Relaxed point defects in GeGaSe (R-3m)

Each is one defect in a periodic cell, named by the atoms that it adds and removes. Nearby atoms may have rearranged, and its site needn't be the most stable one. Unless it was free, the lattice is the bulk crystal's, which may come from another functional.

One interstitial Se atom (Ga16Ge16Se17, charge -1, atomic moments summing to 0.6 μB), loosely relaxed in r2SCAN+rVV10:
49
Lattice="1.9326 -10.042 0 -9.663 -3.3473 0 0 -4.4631 -11.1634" pbc="T T T"
Se -2.555 -11.908 -10.042
Se -7.44 -15.545 -9.782
Se -1.836 -5.849 -9.734
Se -3.752 -15.517 -9.568
Se -0.034 -9.082 -9.566
Se -5.993 -12.267 -9.459
Se -7.719 -8.942 -9.53
Se -3.957 -8.771 -9.448
Ga -3.873 -13.252 -8.548
Ga -2.041 -10.12 -8.525
Ga 0.035 -6.861 -8.504
Ga -7.591 -6.643 -8.529
Ga -0.921 -3.902 -8.486
Ga -7.827 -13.519 -8.412
Ga -5.807 -10.039 -8.424
Ga -3.808 -6.549 -8.405
Se -0.896 -12.868 -7.725
Ge -3.895 -13.386 -6.081
Ge -1.972 -10.056 -6.054
Ge -7.732 -6.675 -6.093
Ge -0.037 -6.749 -6.063
Ge -7.807 -13.468 -5.971
Ge -5.83 -10.062 -5.993
Ge -3.869 -6.649 -5.968
Ge -2.052 -3.32 -5.521
Ge -5.822 -7.81 -5.162
Ge 0.026 -4.5 -5.218
Ge -5.808 -14.514 -5.147
Ge -7.769 -11.205 -5.146
Ge -3.885 -11.18 -5.142
Ge -1.961 -7.838 -5.118
Ge -0.083 -11.061 -4.912
Ge -4.033 -4.496 -4.931
Ga 0.002 -4.488 -2.777
Ga -7.8 -11.204 -2.703
Ga -3.898 -11.201 -2.724
Ga -5.865 -7.815 -2.719
Ga -1.98 -7.82 -2.676
Ga -7.755 -4.522 -2.713
Ga -0.071 -11.079 -2.519
Ga -4.021 -4.505 -2.539
Se -5.83 -12.324 -1.639
Se -7.763 -8.971 -1.613
Se -3.938 -8.97 -1.642
Se -1.965 -5.556 -1.644
Se -0.027 -2.273 -1.618
Se -5.92 -5.66 -1.463
Se -3.941 -2.241 -1.512
Se -0.054 -8.852 -1.449

One interstitial Se atom (Ga16Ge16Se17, charge -3, atomic moments summing to 0.6 μB), relaxed in r2SCAN+rVV10:
49
Lattice="1.9326 -10.042 0 -9.663 -3.3473 0 0 -4.4631 -11.1634" pbc="T T T"
Se -2.574 -11.901 -10.014
Ga -0.166 -13.281 -9.81
Se -1.9 -5.918 -9.765
Se -7.429 -15.372 -9.722
Se -3.823 -15.535 -9.494
Se -5.916 -12.158 -9.379
Se -0.029 -8.978 -9.442
Se -7.778 -8.871 -9.403
Se -3.978 -8.747 -9.388
Ga -2.066 -10.078 -8.496
Ga -3.843 -13.289 -8.38
Ga -0.055 -6.704 -8.395
Ga -7.725 -6.582 -8.355
Ga -7.745 -13.381 -8.322
Ga -5.811 -9.952 -8.324
Ga -3.807 -6.475 -8.325
Se -1.043 -13.407 -7.526
Ge 1.073 -12.872 -6.622
Ge -1.922 -10.209 -6.047
Ge -0.04 -6.747 -5.955
Ge -3.806 -13.567 -5.899
Ge -7.693 -13.282 -5.88
Ge -5.718 -9.94 -5.9
Ge -7.743 -6.788 -5.915
Ge -3.784 -6.506 -5.879
Ge -1.969 -7.951 -5.175
Ge -5.815 -14.57 -5.072
Ge -3.874 -11.291 -5.137
Ge 0.083 -11.206 -5.129
Ge -7.671 -11.043 -5.083
Ge -0.133 -4.521 -5.067
Ge -5.699 -7.702 -5.043
Ge -3.522 -4.249 -4.984
Ga -0.111 -11.361 -2.723
Ga -3.904 -11.266 -2.715
Ga -7.772 -11.204 -2.674
Ga -2.034 -7.894 -2.738
Ga -4.16 -4.632 -2.655
Ga -0.106 -4.61 -2.673
Ga -5.889 -7.861 -2.613
Ga -7.81 -4.627 -2.648
Se -0.061 -9.04 -1.669
Se -5.855 -12.386 -1.608
Se -3.941 -9.045 -1.588
Se -2.035 -5.71 -1.579
Se -0.104 -2.376 -1.578
Se -7.805 -9.02 -1.517
Se -3.96 -2.304 -1.523
Se -6.035 -5.758 -1.327

Ga in place of one Ge atom (Ga17Ge15Se16, charge -3), loosely relaxed in r2SCAN+rVV10:
48
Lattice="1.9326 -10.042 0 -9.663 -3.3473 0 0 -4.4631 -11.1634" pbc="T T T"
Se -1.76 -12.079 -9.717
Se -3.8 -15.543 -9.645
Se -5.77 -12.178 -9.558
Se -7.665 -15.536 -9.54
Se -7.69 -8.815 -9.544
Se -3.793 -8.841 -9.514
Se 0.089 -8.822 -9.486
Se -1.917 -5.445 -9.473
Ga -3.689 -13.262 -8.622
Ga -7.652 -13.343 -8.372
Ga 0.03 -13.234 -8.397
Ga -5.76 -9.951 -8.439
Ga -1.833 -9.962 -8.431
Ga -7.631 -6.561 -8.411
Ga -3.848 -6.593 -8.427
Ga 0.06 -6.578 -8.379
Ge -3.821 -13.271 -6.227
Ge -5.798 -9.975 -6.011
Ge -1.856 -9.962 -5.987
Ge -3.872 -6.634 -6.003
Ge -7.703 -6.522 -6.004
Ge 0.054 -6.521 -5.957
Ge -1.894 -3.311 -5.978
Ge -7.643 -13.393 -5.946
Ge -7.735 -11.13 -5.158
Ge -3.826 -11.098 -5.219
Ge -1.882 -7.71 -5.188
Ge -3.896 -4.371 -5.197
Ge -5.594 -14.348 -5.07
Ge 0.049 -11.135 -5.08
Ge -5.822 -7.736 -5.138
Ga 0.078 -4.299 -5.072
Ga -4.031 -11.302 -2.797
Ga -2.001 -7.847 -2.767
Ga -3.958 -4.505 -2.75
Ga -7.741 -11.169 -2.719
Ga -5.851 -7.811 -2.692
Ga -8.013 -5.033 -2.682
Ga -0.086 -4.352 -2.654
Ga -0.062 -11.262 -2.631
Se -5.902 -12.391 -1.685
Se -3.909 -9.035 -1.712
Se -0.055 -8.941 -1.668
Se -2.021 -5.663 -1.673
Se -4.037 -2.274 -1.663
Se -7.766 -8.939 -1.59
Se -5.706 -5.669 -1.514
Se -0.589 -2.482 -1.125

Ga in place of one Se atom (Ga17Ge16Se15, charge -3), loosely relaxed in r2SCAN+rVV10:
48
Lattice="1.9326 -10.042 0 -9.663 -3.3473 0 0 -4.4631 -11.1634" pbc="T T T"
Ga -0.028 -8.814 -10.233
Se -7.72 -15.639 -9.489
Se -3.911 -15.57 -9.462
Se -1.95 -12.284 -9.483
Se -5.764 -12.231 -9.467
Se -7.724 -8.857 -9.465
Se -3.916 -8.869 -9.487
Se -1.979 -5.527 -9.482
Ga -8.056 -13.176 -8.653
Ga -1.616 -9.843 -8.631
Ga 0.012 -6.983 -8.577
Ga -0.006 -13.372 -8.441
Ga -3.861 -13.325 -8.397
Ga -5.801 -9.992 -8.437
Ga -7.765 -6.682 -8.388
Ga -3.879 -6.661 -8.444
Ge -7.756 -13.38 -6.164
Ge -1.928 -10.057 -6.129
Ge -0.007 -6.652 -6.098
Ge -3.884 -13.388 -5.969
Ge -5.818 -10.046 -6.001
Ge -7.75 -6.674 -5.958
Ge -3.856 -6.695 -6.008
Ge -1.927 -3.324 -6
Ge -7.771 -11.179 -5.172
Ge 0.003 -11.122 -5.152
Ge -1.899 -7.836 -5.184
Ge -5.866 -14.464 -5.129
Ge -3.849 -11.135 -5.14
Ge -5.796 -7.806 -5.129
Ge -3.858 -4.46 -5.128
Ge -0.014 -4.472 -5.086
Ga -1.96 -7.839 -2.761
Ga -7.747 -11.203 -2.749
Ga -3.896 -11.188 -2.717
Ga 0.017 -11.169 -2.719
Ga -5.797 -7.828 -2.708
Ga -7.805 -4.477 -2.684
Ga -3.877 -4.486 -2.708
Ga -0.021 -4.464 -2.653
Se -5.829 -12.287 -1.57
Se -7.722 -8.973 -1.619
Se -3.868 -8.961 -1.599
Se -0.025 -8.934 -1.607
Se -5.808 -5.594 -1.608
Se -1.957 -5.625 -1.591
Se -3.877 -2.247 -1.616
Se -0.018 -2.269 -1.471

Ga in place of one Se atom (Ga17Ge16Se15, charge -2, atomic moments summing to 0.5 μB), relaxed in r2SCAN+rVV10:
48
Lattice="1.9326 -10.042 0 -9.663 -3.3473 0 0 -4.4631 -11.1634" pbc="T T T"
Ga -0.009 -8.878 -9.76
Se -7.7 -15.664 -9.512
Se -3.897 -15.578 -9.499
Se -1.982 -12.304 -9.511
Se -5.72 -12.235 -9.501
Se -3.948 -8.869 -9.527
Se -7.703 -8.825 -9.522
Se -2.002 -5.475 -9.533
Ga -7.837 -13.298 -8.607
Ga -1.828 -9.954 -8.616
Ga -0.007 -6.761 -8.642
Ga -3.876 -6.656 -8.451
Ga -3.861 -13.366 -8.389
Ga -0.017 -13.337 -8.436
Ga -5.817 -10.001 -8.442
Ga -7.731 -6.673 -8.393
Ge -7.725 -13.388 -6.119
Ge -1.957 -10.051 -6.125
Ge -0.012 -6.663 -6.144
Ge -3.884 -13.396 -5.964
Ge -5.819 -10.044 -6.007
Ge -7.748 -6.683 -5.968
Ge -3.867 -6.689 -6.015
Ge -1.934 -3.323 -5.999
Ge -7.776 -11.164 -5.191
Ge -0.006 -11.115 -5.172
Ge -1.907 -7.824 -5.209
Ge -5.841 -14.49 -5.099
Ge -3.862 -11.145 -5.139
Ge -5.8 -7.809 -5.13
Ge -3.859 -4.462 -5.12
Ge -0.016 -4.484 -5.122
Ga -7.764 -11.177 -2.755
Ga -1.94 -7.838 -2.774
Ga -3.899 -11.173 -2.718
Ga -0.023 -11.155 -2.737
Ga -5.8 -7.828 -2.703
Ga -7.767 -4.485 -2.67
Ga -3.868 -4.489 -2.692
Ga -0.019 -4.469 -2.69
Se -5.835 -12.279 -1.596
Se -7.738 -8.953 -1.602
Se -3.856 -8.944 -1.611
Se -0.018 -8.933 -1.613
Se -5.798 -5.606 -1.584
Se -1.935 -5.628 -1.595
Se -0.038 -2.251 -1.55
Se -3.885 -2.245 -1.614

Ge in place of one Ga atom (Ga15Ge17Se16, charge -1), relaxed in r2SCAN+rVV10:
48
Lattice="1.9326 -10.042 0 -9.663 -3.3473 0 0 -4.4631 -11.1634" pbc="T T T"
Se -3.881 -15.604 -9.563
Se -5.785 -12.242 -9.586
Se -7.73 -8.904 -9.578
Se -3.873 -8.887 -9.585
Se -0.003 -8.882 -9.603
Se -1.941 -5.543 -9.553
Se -7.734 -15.62 -9.543
Se -1.903 -12.275 -9.544
Ga -7.729 -13.364 -8.499
Ga -3.857 -13.373 -8.479
Ga -5.794 -10.015 -8.477
Ga -1.929 -10.022 -8.505
Ga -3.87 -6.665 -8.465
Ga 0.022 -13.386 -8.388
Ga -7.732 -6.7 -8.424
Ga 0.006 -6.653 -8.446
Ge -7.736 -13.379 -6.069
Ge -3.863 -13.396 -6.059
Ge -5.798 -10.037 -6.053
Ge -1.925 -10.039 -6.081
Ge -7.777 -6.726 -5.987
Ge -3.875 -6.691 -6.044
Ge 0.004 -6.64 -6.006
Ge -1.884 -3.376 -5.951
Ge -5.803 -14.509 -5.195
Ge -7.727 -11.158 -5.173
Ge -3.855 -11.16 -5.2
Ge 0.001 -11.149 -5.17
Ge -5.798 -7.814 -5.159
Ge -1.925 -7.811 -5.198
Ge -3.869 -4.465 -5.155
Ge 0.015 -4.481 -4.911
Ga -3.857 -11.184 -2.775
Ga -1.96 -7.824 -2.78
Ga -7.761 -4.463 -2.776
Ga -7.661 -11.196 -2.742
Ga -0.013 -11.077 -2.739
Ga -5.764 -7.882 -2.73
Ga -3.953 -4.528 -2.73
Ge -0.025 -4.48 -2.228
Se -5.722 -12.319 -1.67
Se -3.809 -9.002 -1.676
Se -0.012 -8.846 -1.665
Se -5.896 -5.633 -1.662
Se -3.852 -2.26 -1.68
Se -7.422 -9.137 -1.494
Se -2.271 -5.796 -1.529
Se -0.013 -1.883 -1.536

Ge in place of one Ga atom (Ga15Ge17Se16, charge -3), loosely relaxed in r2SCAN+rVV10:
48
Lattice="1.9326 -10.042 0 -9.663 -3.3473 0 0 -4.4631 -11.1634" pbc="T T T"
Se -2.277 -12.035 -10.021
Se -5.927 -12.185 -9.572
Se -3.999 -8.824 -9.59
Se -2.018 -5.567 -9.556
Se -7.87 -15.6 -9.465
Se -4.003 -15.58 -9.475
Se -7.82 -8.846 -9.521
Se -0.064 -8.811 -9.481
Ga -3.866 -13.25 -8.604
Ga -2.05 -10.053 -8.616
Ga -7.805 -13.371 -8.454
Ga -5.875 -9.98 -8.457
Ga -3.941 -6.618 -8.452
Ga -0.493 -13.27 -8.346
Ga -7.935 -6.662 -8.32
Ga -0.1 -6.515 -8.334
Ge -3.745 -13.401 -6.171
Ge -1.866 -10.116 -6.177
Ge -7.705 -13.4 -6.031
Ge -5.772 -10.056 -6.035
Ge -3.848 -6.702 -6.029
Ge -1.61 -3.545 -5.985
Ge -7.825 -6.786 -5.87
Ge 0.037 -6.555 -5.874
Ge -5.703 -14.515 -5.263
Ge -1.876 -7.871 -5.262
Ge 0.045 -11.281 -5.237
Ge -3.801 -11.19 -5.237
Ge -3.744 -4.442 -5.215
Ge -7.702 -11.171 -5.148
Ge -5.775 -7.828 -5.145
Ge 0.094 -4.505 -4.5
Ga -3.793 -11.217 -2.811
Ga 0.01 -11.106 -2.825
Ga -1.902 -7.841 -2.847
Ga -7.674 -4.478 -2.848
Ga -3.935 -4.514 -2.817
Ga -7.584 -11.203 -2.721
Ga -5.72 -7.934 -2.716
Ge 0.194 -4.527 -1.92
Se -5.637 -12.372 -1.69
Se -3.717 -9.033 -1.715
Se 0.041 -8.868 -1.707
Se -5.847 -5.668 -1.677
Se -2.187 -5.745 -1.674
Se -3.808 -2.276 -1.69
Se 0.042 -1.882 -1.633
Se -7.179 -9.277 -1.33

Ge in place of one Se atom (Ga16Ge17Se15, charge -2), relaxed in r2SCAN+rVV10:
48
Lattice="1.9326 -10.042 0 -9.663 -3.3473 0 0 -4.4631 -11.1634" pbc="T T T"
Ge -0.015 -8.869 -9.953
Se -7.718 -15.634 -9.5
Se -3.891 -15.587 -9.493
Se -1.948 -12.283 -9.497
Se -5.761 -12.246 -9.497
Se -7.721 -8.872 -9.498
Se -3.904 -8.889 -9.511
Se -1.963 -5.538 -9.508
Ga -7.925 -13.252 -8.586
Ga -1.733 -9.912 -8.572
Ga 0.008 -6.88 -8.55
Ga -3.859 -13.352 -8.409
Ga -0.003 -13.38 -8.439
Ga -5.798 -10.009 -8.445
Ga -7.745 -6.688 -8.407
Ga -3.868 -6.675 -8.448
Ge -7.735 -13.392 -6.124
Ge -1.937 -10.058 -6.103
Ge -0.007 -6.669 -6.089
Ge -3.875 -13.395 -5.984
Ge -5.813 -10.053 -6.012
Ge -7.744 -6.692 -5.979
Ge -3.86 -6.7 -6.014
Ge -1.925 -3.336 -6.004
Ge -7.761 -11.179 -5.179
Ge 0.004 -11.133 -5.164
Ge -1.908 -7.834 -5.182
Ge -5.837 -14.49 -5.139
Ge -3.855 -11.149 -5.146
Ge -5.794 -7.817 -5.138
Ge -3.857 -4.468 -5.135
Ge -0.007 -4.481 -5.105
Ga -7.738 -11.2 -2.755
Ga -1.942 -7.842 -2.758
Ga -3.874 -11.186 -2.723
Ga -0.002 -11.169 -2.734
Ga -5.794 -7.839 -2.716
Ga -7.776 -4.487 -2.707
Ga -3.874 -4.499 -2.712
Ga -0.008 -4.487 -2.673
Se -5.808 -12.296 -1.603
Se -7.712 -8.979 -1.625
Se -3.857 -8.959 -1.609
Se -0.007 -8.943 -1.615
Se -5.811 -5.606 -1.612
Se -1.949 -5.631 -1.605
Se -3.866 -2.262 -1.619
Se -0.02 -2.256 -1.557

Ge in place of one Se atom (Ga16Ge17Se15, charge -1, atomic moments summing to 0.5 μB), relaxed in r2SCAN+rVV10:
48
Lattice="1.9326 -10.042 0 -9.663 -3.3473 0 0 -4.4631 -11.1634" pbc="T T T"
Ge -0.011 -8.901 -9.575
Se -7.706 -15.649 -9.534
Se -3.884 -15.592 -9.526
Se -5.74 -12.251 -9.526
Se -1.969 -12.303 -9.537
Se -7.705 -8.85 -9.543
Se -3.925 -8.886 -9.548
Se -1.983 -5.5 -9.549
Ga -1.9 -10.008 -8.557
Ga -0.003 -6.7 -8.583
Ga -7.774 -13.345 -8.544
Ga -5.805 -10.018 -8.452
Ga -3.87 -6.671 -8.455
Ga -3.859 -13.379 -8.414
Ga -0.009 -13.349 -8.446
Ga -7.726 -6.675 -8.42
Ge -7.723 -13.393 -6.076
Ge -1.948 -10.055 -6.089
Ge -0.006 -6.688 -6.104
Ge -3.875 -13.4 -5.99
Ge -5.809 -10.046 -6.019
Ge -7.737 -6.693 -5.996
Ge -3.867 -6.696 -6.02
Ge -1.935 -3.338 -6.012
Ge -7.753 -11.165 -5.178
Ge -0.002 -11.138 -5.169
Ge -1.916 -7.827 -5.196
Ge -5.816 -14.506 -5.12
Ge -3.863 -11.158 -5.15
Ge -5.797 -7.816 -5.139
Ge -3.861 -4.47 -5.135
Ge -0.006 -4.485 -5.15
Ga -1.931 -7.847 -2.76
Ga -7.751 -11.18 -2.742
Ga -3.872 -11.18 -2.725
Ga -0.02 -11.168 -2.738
Ga -5.798 -7.836 -2.71
Ga -7.737 -4.49 -2.695
Ga -3.869 -4.493 -2.707
Ga -0.01 -4.495 -2.718
Se -5.81 -12.288 -1.618
Se -7.736 -8.956 -1.605
Se -3.853 -8.952 -1.619
Se -0.006 -8.947 -1.615
Se -5.794 -5.614 -1.592
Se -1.931 -5.628 -1.613
Se -3.869 -2.259 -1.613
Se -0.02 -2.261 -1.614

Se in place of one Ga atom (Ga15Ge16Se17, charge +1), relaxed in r2SCAN+rVV10:
48
Lattice="1.9326 -10.042 0 -9.663 -3.3473 0 0 -4.4631 -11.1634" pbc="T T T"
Se -5.801 -12.257 -9.595
Se -3.864 -8.907 -9.596
Se 0 -8.871 -9.559
Se -7.735 -15.614 -9.532
Se -3.893 -15.617 -9.535
Se -1.891 -12.284 -9.532
Se -7.741 -8.902 -9.548
Se -1.925 -5.544 -9.548
Ga -7.727 -13.362 -8.483
Ga -3.864 -13.366 -8.488
Ga -5.785 -10.029 -8.491
Ga -1.93 -10.028 -8.496
Ga -3.863 -6.682 -8.487
Ga 0.034 -13.393 -8.396
Ga -7.747 -6.697 -8.423
Ga 0.001 -6.647 -8.433
Ge -7.725 -13.402 -6.057
Ge -3.865 -13.377 -6.066
Ge -5.776 -10.051 -6.057
Ge -1.939 -10.057 -6.073
Ge -3.851 -6.686 -6.062
Ge -7.701 -6.687 -5.967
Ge 0.006 -6.731 -5.976
Ge -1.946 -3.341 -5.934
Ge -5.784 -14.481 -5.157
Ge -7.692 -11.181 -5.174
Ge -3.853 -11.165 -5.158
Ge -5.757 -7.829 -5.171
Ge -1.951 -7.841 -5.17
Ge -0.002 -11.125 -5.146
Ge -3.901 -4.475 -5.149
Ge 0.018 -4.483 -5.105
Ga -7.705 -11.264 -2.761
Ga -1.987 -7.9 -2.757
Ga -5.714 -7.806 -2.755
Ga -3.866 -11.17 -2.725
Ga -0.038 -11.09 -2.72
Ga -3.973 -4.48 -2.727
Ga -7.705 -4.404 -2.74
Se -0.003 -4.501 -2.506
Se -5.769 -12.263 -1.587
Se -7.571 -9.041 -1.632
Se -3.872 -8.979 -1.585
Se -0.02 -8.88 -1.612
Se -2.174 -5.763 -1.604
Se -5.861 -5.614 -1.6
Se -3.856 -2.252 -1.624
Se 0.025 -1.953 -1.563

Se in place of one Ga atom (Ga15Ge16Se17, charge -1), relaxed in r2SCAN+rVV10:
48
Lattice="1.9326 -10.042 0 -9.663 -3.3473 0 0 -4.4631 -11.1634" pbc="T T T"
Se -1.965 -12.239 -9.654
Se -5.814 -12.223 -9.574
Se -3.893 -8.887 -9.574
Se -0.023 -8.859 -9.57
Se -1.962 -5.565 -9.555
Se -7.745 -15.601 -9.542
Se -3.928 -15.614 -9.529
Se -7.744 -8.893 -9.533
Ga -3.871 -13.351 -8.496
Ga -0.059 -13.35 -8.523
Ga -7.748 -13.344 -8.475
Ga -1.947 -10.028 -8.508
Ga -5.8 -10.015 -8.437
Ga -7.779 -6.696 -8.379
Ga -3.905 -6.669 -8.446
Ga -0.009 -6.643 -8.415
Ge -3.881 -13.376 -6.075
Ge -1.953 -10.057 -6.087
Ge -2.007 -3.302 -6.117
Ge -7.758 -13.353 -6.042
Ge -5.81 -10.03 -6.009
Ge -3.911 -6.686 -6.021
Ge -0.013 -6.696 -5.97
Ge -7.758 -6.702 -5.933
Ge -5.813 -14.472 -5.182
Ge -3.865 -11.164 -5.158
Ge -0.018 -11.143 -5.167
Ge -1.97 -7.838 -5.199
Ge -3.889 -4.445 -5.174
Ge -0.119 -4.429 -5.166
Ge -7.724 -11.146 -5.084
Ge -5.809 -7.822 -5.07
Ga -1.953 -7.953 -2.794
Ga -7.675 -4.387 -2.773
Se -0.648 -4.143 -2.769
Ga -3.825 -11.197 -2.722
Ga 0.054 -11.125 -2.727
Ga -3.894 -4.517 -2.742
Ga -7.662 -11.089 -2.637
Ga -5.841 -7.918 -2.626
Se 0.002 -8.882 -1.66
Se -5.853 -5.607 -1.669
Se -3.799 -2.274 -1.654
Se -5.701 -12.285 -1.622
Se -3.807 -9.02 -1.634
Se -2.201 -5.872 -1.63
Se 0.105 -1.86 -1.566
Se -7.521 -9.065 -1.422

Se in place of one Ga atom (Ga15Ge16Se17, charge -3), relaxed in r2SCAN+rVV10:
48
Lattice="1.9326 -10.042 0 -9.663 -3.3473 0 0 -4.4631 -11.1634" pbc="T T T"
Se -0.031 -8.951 -9.686
Se -3.908 -15.614 -9.568
Se -1.991 -12.259 -9.571
Se -5.792 -12.234 -9.562
Se -7.738 -8.894 -9.599
Se -1.99 -5.554 -9.562
Se -7.738 -15.614 -9.541
Se -3.907 -8.855 -9.489
Ga -0.008 -6.735 -8.575
Ga -7.751 -13.348 -8.49
Ga -0.068 -13.349 -8.496
Ga -1.936 -10.01 -8.453
Ga -3.891 -13.4 -8.427
Ga -5.834 -10.009 -8.434
Ga -7.743 -6.698 -8.405
Ga -3.912 -6.636 -8.391
Ge -0.026 -6.76 -6.174
Ge -7.759 -13.335 -6.057
Ge -2.022 -3.281 -6.11
Ge -3.903 -13.426 -5.999
Ge -5.824 -10.01 -6.019
Ge -1.946 -10.02 -6.012
Ge -7.739 -6.703 -5.973
Ge -3.889 -6.663 -5.983
Ge -0.099 -4.51 -5.384
Ge -3.883 -11.174 -5.195
Ge -5.871 -14.502 -5.126
Ge -7.754 -11.114 -5.116
Ge 0.003 -11.123 -5.126
Ge -5.798 -7.804 -5.057
Ge -1.939 -7.78 -5.126
Ge -3.868 -4.436 -5.098
Se -0.732 -4.888 -3.165
Ga -3.833 -11.174 -2.774
Ga -7.648 -11.017 -2.652
Ga 0.097 -11.037 -2.671
Ga -1.759 -7.376 -2.706
Ga -7.837 -4.524 -2.683
Ga -3.43 -4.48 -2.693
Ga -5.753 -7.849 -2.596
Se -3.714 -8.997 -1.793
Se -5.848 -5.538 -1.776
Se -5.721 -12.294 -1.715
Se 0.029 -8.754 -1.671
Se -3.777 -2.195 -1.714
Se -7.492 -8.979 -1.457
Se -0.041 -1.955 -1.465
Se -2.696 -5.973 -0.978

Se in place of one Ga atom (Ga15Ge16Se17, charge -2, atomic moments summing to 0.6 μB), relaxed in r2SCAN+rVV10:
48
Lattice="1.9326 -10.042 0 -9.663 -3.3473 0 0 -4.4631 -11.1634" pbc="T T T"
Se -7.741 -15.599 -9.57
Se -3.884 -15.592 -9.588
Se -5.801 -12.243 -9.557
Se -2.013 -12.217 -9.629
Se -7.725 -8.903 -9.559
Se -0.019 -8.913 -9.612
Se -1.974 -5.569 -9.569
Se -3.893 -8.881 -9.532
Ga -0.087 -13.334 -8.573
Ga -7.746 -13.356 -8.469
Ga -1.937 -10.008 -8.453
Ga -7.729 -6.674 -8.455
Ga -0.006 -6.693 -8.486
Ga -3.876 -13.376 -8.442
Ga -5.806 -10.024 -8.431
Ga -3.904 -6.655 -8.431
Ge -2.031 -3.291 -6.191
Ge -0.012 -6.718 -6.06
Ge -7.754 -13.366 -6.033
Ge -3.889 -13.406 -6.002
Ge -5.815 -10.033 -6.01
Ge -1.933 -10.022 -6.012
Ge -7.718 -6.682 -6.031
Ge -3.904 -6.686 -6.007
Ge -0.087 -4.424 -5.39
Ge -3.865 -11.161 -5.161
Ge -5.842 -14.506 -5.12
Ge -0.002 -11.169 -5.141
Ge -7.74 -11.144 -5.096
Ge -5.818 -7.819 -5.078
Ge -1.951 -7.783 -5.128
Ge -3.856 -4.45 -5.143
Se -0.551 -4.178 -3.116
Ga -3.836 -11.193 -2.738
Ga 0.094 -11.212 -2.691
Ga -1.955 -7.768 -2.688
Ga -7.797 -4.498 -2.68
Ga -3.746 -4.526 -2.705
Ga -7.685 -11.084 -2.638
Ga -5.848 -7.897 -2.625
Se -5.715 -12.298 -1.672
Se -3.819 -9.015 -1.672
Se -0.013 -8.879 -1.689
Se -5.838 -5.593 -1.702
Se -3.823 -2.266 -1.662
Se -7.533 -9.053 -1.433
Se -2.313 -5.851 -1.316
Se 0.024 -1.825 -1.324

Se in place of one Ge atom (Ga16Ge15Se17, charge -2), loosely relaxed in r2SCAN+rVV10:
48
Lattice="1.9326 -10.042 0 -9.663 -3.3473 0 0 -4.4631 -11.1634" pbc="T T T"
Se -0.055 -9.116 -9.76
Se -2.175 -12.244 -9.746
Se -2.119 -5.606 -9.712
Se -7.819 -15.666 -9.557
Se -7.796 -8.922 -9.561
Se -3.943 -8.92 -9.556
Se -5.88 -12.255 -9.511
Se -4.078 -15.685 -9.37
Ga -0.164 -6.852 -8.632
Ga -7.799 -13.443 -8.47
Ga -0.292 -13.379 -8.503
Ga -1.992 -10.098 -8.525
Ga -3.939 -6.688 -8.457
Ga -3.936 -13.393 -8.443
Ga -5.87 -10.008 -8.435
Ga -8.027 -6.822 -8.287
Ge -0.046 -6.318 -6.278
Ge -1.564 -3.652 -6.176
Ge -1.832 -10.04 -6.066
Ge -7.792 -13.357 -6.021
Ge -3.775 -13.399 -6.008
Ge -5.842 -10.081 -6.011
Ge -3.858 -6.737 -6.029
Ge -7.758 -6.705 -5.828
Ge 0.043 -11.384 -5.265
Ge -7.907 -11.065 -5.263
Ge -1.784 -7.724 -5.306
Ge -3.693 -4.468 -5.257
Ge -3.819 -11.123 -5.21
Ge -5.805 -14.439 -5.142
Ge -5.774 -7.853 -5.112
Se 0.414 -4.537 -4.287
Ga -1.817 -7.732 -2.859
Ga 0.026 -11.174 -2.814
Ga -7.741 -11.086 -2.81
Ga -3.814 -11.112 -2.792
Ga -3.797 -4.453 -2.823
Ga -5.775 -7.845 -2.681
Ga -7.71 -4.398 -2.707
Ga 0.193 -4.301 -1.945
Se -5.747 -12.189 -1.688
Se -3.735 -8.886 -1.707
Se 0.026 -8.919 -1.695
Se -5.759 -5.563 -1.679
Se -3.846 -2.24 -1.676
Se -1.942 -5.588 -1.561
Se 0.032 -1.913 -1.371
Se -7.485 -9.053 -1.33

Se in place of one Ge atom (Ga16Ge15Se17, charge -4), loosely relaxed in r2SCAN+rVV10:
48
Lattice="1.9326 -10.042 0 -9.663 -3.3473 0 0 -4.4631 -11.1634" pbc="T T T"
Se -0.018 -9.018 -9.779
Se -2.024 -12.255 -9.662
Se -7.718 -8.935 -9.666
Se -7.762 -15.632 -9.603
Se -3.851 -15.585 -9.643
Se -1.996 -5.586 -9.633
Se -5.804 -12.254 -9.528
Se -3.895 -8.901 -9.526
Ga -7.759 -13.428 -8.497
Ga -3.855 -13.399 -8.46
Ga -1.926 -10.067 -8.515
Ga -7.732 -6.709 -8.526
Ga -3.872 -6.637 -8.452
Ga -0.12 -13.401 -8.377
Ga -5.86 -10.001 -8.449
Ga -0.018 -6.761 -8.439
Ge -1.824 -10.03 -6.054
Ge -8.09 -6.767 -6.112
Ge -3.793 -13.414 -6.013
Ge -7.781 -13.281 -6.037
Ge -5.859 -9.997 -6.03
Ge -3.895 -6.688 -6.017
Ge -0.042 -6.151 -6.029
Ge -1.396 -3.633 -6.01
Ge -5.834 -14.533 -5.302
Ge -3.847 -11.113 -5.273
Ge -5.953 -7.711 -5.272
Ge -1.816 -7.709 -5.288
Ge -3.655 -4.408 -5.254
Ge 0.075 -11.333 -5.24
Ge -7.896 -11.004 -5.208
Se 0.525 -4.274 -3.863
Ga -1.947 -7.784 -2.852
Ga -7.892 -4.683 -2.868
Ga -3.881 -11.175 -2.848
Ga 0.032 -11.163 -2.786
Ga -7.705 -11.138 -2.761
Ga -5.982 -7.873 -2.825
Ga -3.885 -4.517 -2.825
Se -5.749 -12.379 -1.823
Se -3.851 -8.953 -1.806
Se -0.04 -8.888 -1.712
Se -5.876 -5.617 -1.747
Se -3.878 -2.257 -1.732
Ga 0.023 -4.528 -1.555
Se -2.265 -5.781 -1.442
Se -7.329 -9.223 -1.265
Se -0.058 -1.856 -1.316
